Relaxed crystal structures

CsIO2F4 (P-1), relaxed in r2SCAN+rVV10:
{"group": "P-1", "cell": {"a": 5.106, "b": 5.479, "c": 5.05, "alpha": 98.17, "beta": 98.56, "gamma": 92.05}, "sites": [["I", "1a", 0, 0, 0], ["Cs", "1h", 0.5, 0.5, 0.5], ["O", "2i", 0.9121, 0.2829, 0.1637], ["F", "2i", 0.2159, 0.9504, 0.3262], ["F", "2i", 0.2958, 0.1665, 0.9017]]}

ZrOF2 (P4/mmm), relaxed in r2SCAN+rVV10:
{"group": "P4/mmm", "cell": {"a": 4.182, "c": 3.958}, "sites": [["Zr", "1a", 0, 0, 0], ["O", "1b", 0, 0, 0.5], ["F", "2f", 0, 0.5, 0]]}

PaOF3 (R32), relaxed in r2SCAN+rVV10:
{"group": "R32", "cell": {"a": 12.398, "c": 7.582}, "sites": [["Pa", "9d", 0.4885, 0, 0], ["O", "9e", 0.2493, 0, 0.5], ["F", "9e", 0.748, 0, 0.5], ["F", "18f", 0.8213, 0.9104, 0.1788]]}

PaOF3 (Cmmm), relaxed in r2SCAN+rVV10:
{"group": "Cmmm", "cell": {"a": 8.778, "b": 10.451, "c": 4.162}, "sites": [["Pa", "4i", 0, 0.1876, 0], ["O", "4j", 0, 0.1779, 0.5], ["F", "4g", 0.141, 0, 0], ["F", "4e", 0.25, 0.25, 0], ["F", "4i", 0, 0.3811, 0]]}

PaOF3 (P2/m), relaxed in r2SCAN+rVV10:
{"group": "P2/m", "cell": {"a": 8.929, "b": 4.164, "c": 11.71, "beta": 99.21}, "sites": [["Pa", "2m", 0.1767, 0, 0.1212], ["Pa", "2m", 0.2414, 0, 0.4593], ["O", "2n", 0.1669, 0.5, 0.1244], ["O", "2n", 0.2401, 0.5, 0.4517], ["F", "2m", 0.0856, 0, 0.9274], ["F", "2m", 0.3455, 0, 0.2906], ["F", "2m", 0.0712, 0, 0.2897], ["F", "2m", 0.3759, 0, 0.0593], ["F", "2m", 0.2783, 0, 0.6356], ["F", "1c", 0, 0, 0.5], ["F", "1g", 0.5, 0, 0.5]]}

PaOF3 (P3), relaxed in r2SCAN+rVV10:
{"group": "P3", "cell": {"a": 10.437, "c": 4.152}, "sites": [["Pa", "1a", 0, 0, 0], ["Pa", "3d", 0.4129, 0.084, -0.0082], ["O", "1a", 0, 0, 0.502], ["O", "3d", 0.4258, 0.0968, 0.4921], ["F", "3d", 0.2417, 0.1598, 0.1115], ["F", "3d", 0.17, 0.9228, 0.8831], ["F", "3d", 0.6624, 0.1834, 0.9759], ["F", "3d", 0.4192, 0.8928, 0.0165]]}

Cs2Pa(O2)F5 (P1), relaxed in r2SCAN+rVV10:
{"group": "P1", "cell": {"a": 6.674, "b": 6.805, "c": 4.604, "alpha": 86.5, "beta": 88.48, "gamma": 117.07}, "sites": [["Pa", "1a", 0, 0, 0], ["Cs", "1a", 0.3232, 0.6614, 0.7051], ["Cs", "1a", 0.6569, 0.3354, 0.3378], ["O", "1a", 0.1115, 0.0915, 0.4447], ["O", "1a", 0.1171, 0.2805, 0.2752], ["F", "1a", 0.0769, 0.7408, 0.1948], ["F", "1a", 0.8803, 0.2252, 0.8135], ["F", "1a", 0.6645, 0.862, 0.2116], ["F", "1a", 0.358, 0.1264, 0.8858], ["F", "1a", 0.8105, 0.71, 0.7649]]}

Cs2Pa(O2)F5 (P1), relaxed in r2SCAN:
{"group": "P1", "cell": {"a": 6.765, "b": 6.967, "c": 4.643, "alpha": 87.14, "beta": 88.43, "gamma": 117.83}, "sites": [["Pa", "1a", 0, 0, 0], ["Cs", "1a", 0.3211, 0.6636, 0.6998], ["Cs", "1a", 0.6605, 0.3312, 0.3396], ["O", "1a", 0.1138, 0.0917, 0.4402], ["O", "1a", 0.1191, 0.276, 0.275], ["F", "1a", 0.0707, 0.743, 0.1879], ["F", "1a", 0.8871, 0.2229, 0.8143], ["F", "1a", 0.6671, 0.8667, 0.2082], ["F", "1a", 0.3549, 0.123, 0.8849], ["F", "1a", 0.8077, 0.7162, 0.761]]}

Cs2Ta(O2)F5 (P1), relaxed in r2SCAN:
{"group": "P1", "cell": {"a": 6.557, "b": 6.459, "c": 5.177, "alpha": 90.03, "beta": 92.34, "gamma": 120.4}, "sites": [["Ta", "1a", 0, 0, 0], ["Cs", "1a", 0.3299, 0.6669, 0.661], ["Cs", "1a", 0.6743, 0.3354, 0.3243], ["O", "1a", 0.173, 0.225, 0.2906], ["O", "1a", 0.0842, 0.3292, 0.0961], ["F", "1a", 0.1145, 0.8151, 0.2025], ["F", "1a", 0.8304, 0.0735, 0.7233], ["F", "1a", 0.7025, 0.843, 0.1735], ["F", "1a", 0.2837, 0.117, 0.8053], ["F", "1a", 0.86, 0.696, 0.7871]]}

Cs2Pa(O2)F5 (C2/c), relaxed in r2SCAN+rVV10:
{"group": "C2/c", "cell": {"a": 12.084, "b": 6.881, "c": 8.856, "beta": 91.73}, "sites": [["Pa", "4e", 0, -0.0216, 0.25], ["Cs", "8f", 0.332, 0.0023, -0.0365], ["O", "8f", 0.0382, 0.0838, 0.0005], ["F", "4e", 0, 0.6533, 0.25], ["F", "8f", 0.169, 0.8712, 0.2178], ["F", "8f", 0.1098, 0.2231, 0.2921]]}

Cs2Pa(O2)F5 (C2/c), relaxed in r2SCAN+rVV10:
{"group": "C2/c", "cell": {"a": 12.04, "b": 7.272, "c": 8.277, "beta": 91.16}, "sites": [["Pa", "4e", 0, -0.0349, 0.25], ["Cs", "8f", 0.3364, 0.0175, 0.9684], ["O", "8f", 0.0525, 0.2466, 0.2951], ["F", "4e", 0, 0.6638, 0.25], ["F", "8f", 0.1723, -0.1255, 0.2053], ["F", "8f", 0.0867, 0.0877, -0.0083]]}
